Relaxed surfaces of TiVO3 (R3c)

Miller indices refer to the conventional cell with roughly a = 5.0 Å, c = 14.1 Å. A slab's termination, or an adsorbate's site, needn't be the most stable one. Unless it was free, the lattice is the bulk crystal's, which may come from another functional.

A (11-20) slab with H added as an adsorbate (1 H, 18 O, 6 Ti and 6 V atoms, net moment 1 μB), relaxed in RPBE with the first 17 atoms held:
31
Lattice="5.5885 0 0 0.9963 7.4768 0 0 0 21.6528" pbc="T T F"
O 1.27 0.729 6.161
O 5.202 3.36 6.32
O 3.834 5.655 6.364
V 5.301 1.578 6.995
Ti 3.64 7.433 6.987
V 5.638 5.148 7.205
Ti 3.477 3.808 7.25
O 3.315 1.917 7.669
O 5.748 7.108 7.699
O 1.75 4.453 8.033
O 4.517 4.466 8.749
O 2.935 7.054 8.74
O 0.423 1.931 8.811
Ti 1.038 7.468 9.421
V 2.326 1.464 9.494
Ti 0.54 3.729 9.732
V 2.824 5.202 9.66
O 0.942 5.667 10.338
O 3.998 0.709 10.411
O 2.433 3.314 10.436
O 1.219 0.703 11.118
O 5.203 3.331 11.365
O 3.756 5.641 11.436
Ti 2.916 0.051 11.887
V 5.099 1.377 11.979
Ti 3.159 3.702 12.288
V 5.64 5.141 12.288
O 3.284 1.867 12.779
O 5.561 6.987 12.797
O 1.67 4.407 12.959
H 4.521 4.431 13.507

A (11-20) slab with H added as an adsorbate (1 H, 18 O, 6 Ti and 6 V atoms, net moment 1 μB), relaxed in RPBE with the first 17 atoms held:
31
Lattice="5.5885 0 0 0.9963 7.4768 0 0 0 21.6528" pbc="T T F"
O 1.27 0.729 6.161
O 5.202 3.36 6.32
O 3.834 5.655 6.364
V 5.301 1.578 6.995
Ti 3.64 7.433 6.987
V 5.638 5.148 7.205
Ti 3.477 3.808 7.25
O 3.315 1.917 7.669
O 5.748 7.108 7.699
O 1.75 4.453 8.033
O 4.517 4.466 8.749
O 2.935 7.054 8.74
O 0.423 1.931 8.811
Ti 1.038 7.468 9.421
V 2.326 1.464 9.494
Ti 0.54 3.729 9.732
V 2.824 5.202 9.66
O 4.004 0.686 10.368
O 2.461 3.304 10.426
O 0.957 5.668 10.361
O 1.261 0.692 11.1
O 5.262 3.397 11.515
O 3.835 5.649 11.474
Ti 3 0.089 11.871
Ti 3.217 3.648 12.126
V 5.312 1.403 12.186
V 5.953 5.244 12.192
O 3.422 1.892 12.765
O 5.661 6.99 12.793
O 1.851 4.515 12.999
H 0.589 1.693 13.577

A (11-20) slab with H added as an adsorbate (1 H, 18 O, 6 Ti and 6 V atoms, net moment 1 μB), relaxed in RPBE with the first 17 atoms held:
31
Lattice="5.5885 0 0 0.9963 7.4768 0 0 0 21.6528" pbc="T T F"
O 1.27 0.729 6.161
O 5.202 3.36 6.32
O 3.834 5.655 6.364
V 5.301 1.578 6.995
Ti 3.64 7.433 6.987
V 5.638 5.148 7.205
Ti 3.477 3.808 7.25
O 3.315 1.917 7.669
O 5.748 7.108 7.699
O 1.75 4.453 8.033
O 4.517 4.466 8.749
O 2.935 7.054 8.74
O 0.423 1.931 8.811
Ti 1.038 7.468 9.421
V 2.326 1.464 9.494
Ti 0.54 3.729 9.732
V 2.824 5.202 9.66
O 4.042 0.748 10.368
O 2.431 3.302 10.421
O 0.939 5.658 10.352
O 1.257 0.679 11.096
O 5.23 3.393 11.473
O 3.791 5.626 11.533
V 5.111 1.371 11.923
Ti 3.124 3.693 12.135
Ti 2.786 0.044 12.186
V 5.854 5.286 12.166
O 3.362 1.94 12.775
O 5.615 7.021 12.778
O 1.713 4.434 13
H 2.843 7.379 13.626

A (11-20) slab with O added as an adsorbate (19 O, 6 Ti and 6 V atoms, net moment 2 μB), relaxed in RPBE with the first 17 atoms held:
31
Lattice="5.5885 0 0 0.9963 7.4768 0 0 0 21.6528" pbc="T T F"
O 1.27 0.729 6.161
O 5.202 3.36 6.32
O 3.834 5.655 6.364
V 5.301 1.578 6.995
Ti 3.64 7.433 6.987
V 5.638 5.148 7.205
Ti 3.477 3.808 7.25
O 3.315 1.917 7.669
O 5.748 7.108 7.699
O 1.75 4.453 8.033
O 4.517 4.466 8.749
O 2.935 7.054 8.74
O 0.423 1.931 8.811
Ti 1.038 7.468 9.421
V 2.326 1.464 9.494
Ti 0.54 3.729 9.732
V 2.824 5.202 9.66
O 3.991 0.65 10.298
O 0.934 5.67 10.329
O 2.465 3.312 10.391
O 1.26 0.733 11.182
O 5.353 3.307 11.465
O 3.861 5.646 11.453
Ti 3.065 0.082 11.817
Ti 3.228 3.685 12.122
V 5.882 5.264 12.148
V 5.455 1.484 12.538
O 3.497 1.88 12.712
O 5.703 7.111 12.771
O 1.876 4.475 12.944
O 0.615 1.779 13.907

A (11-20) slab with O added as an adsorbate (19 O, 6 Ti and 6 V atoms, net moment 2 μB), relaxed in RPBE with the first 17 atoms held:
31
Lattice="5.5885 0 0 0.9963 7.4768 0 0 0 21.6528" pbc="T T F"
O 1.27 0.729 6.161
O 5.202 3.36 6.32
O 3.834 5.655 6.364
V 5.301 1.578 6.995
Ti 3.64 7.433 6.987
V 5.638 5.148 7.205
Ti 3.477 3.808 7.25
O 3.315 1.917 7.669
O 5.748 7.108 7.699
O 1.75 4.453 8.033
O 4.517 4.466 8.749
O 2.935 7.054 8.74
O 0.423 1.931 8.811
Ti 1.038 7.468 9.421
V 2.326 1.464 9.494
Ti 0.54 3.729 9.732
V 2.824 5.202 9.66
O 0.981 5.724 10.278
O 3.919 0.522 10.393
O 2.611 3.241 10.409
O 1.173 0.851 11.073
O 5.513 3.749 11.513
O 3.41 5.816 11.454
Ti 3.733 3.249 12.046
Ti 4.195 7.399 12.12
V 1.54 5.338 12.174
V 0.397 0.534 12.65
O 4.316 1.624 12.785
O 5.746 6.541 12.841
O 2.55 4.027 13.138
O 1.837 0.434 13.574

A (11-20) slab (18 O, 6 Ti and 6 V atoms), relaxed in RPBE with the first 17 atoms held:
30
Lattice="5.5885 0 0 0.9963 7.4768 0 0 0 21.6528" pbc="T T F"
O 1.27 0.729 6.161
O 5.202 3.36 6.32
O 3.834 5.655 6.364
V 5.301 1.578 6.995
Ti 3.64 7.433 6.987
V 5.638 5.148 7.205
Ti 3.477 3.808 7.25
O 3.315 1.917 7.669
O 5.748 7.108 7.699
O 1.75 4.453 8.033
O 4.517 4.466 8.749
O 2.935 7.054 8.74
O 0.423 1.931 8.811
Ti 1.038 7.468 9.421
V 2.326 1.464 9.494
Ti 0.54 3.729 9.732
V 2.824 5.202 9.66
O 0.92 5.669 10.341
O 4.018 0.723 10.407
O 2.435 3.314 10.415
O 1.253 0.711 11.121
O 5.251 3.368 11.454
O 3.81 5.651 11.492
Ti 2.979 0.068 11.907
V 5.143 1.41 11.949
Ti 3.139 3.693 12.168
V 5.798 5.311 12.156
O 3.336 1.914 12.79
O 5.7 7.096 12.835
O 1.767 4.46 12.996
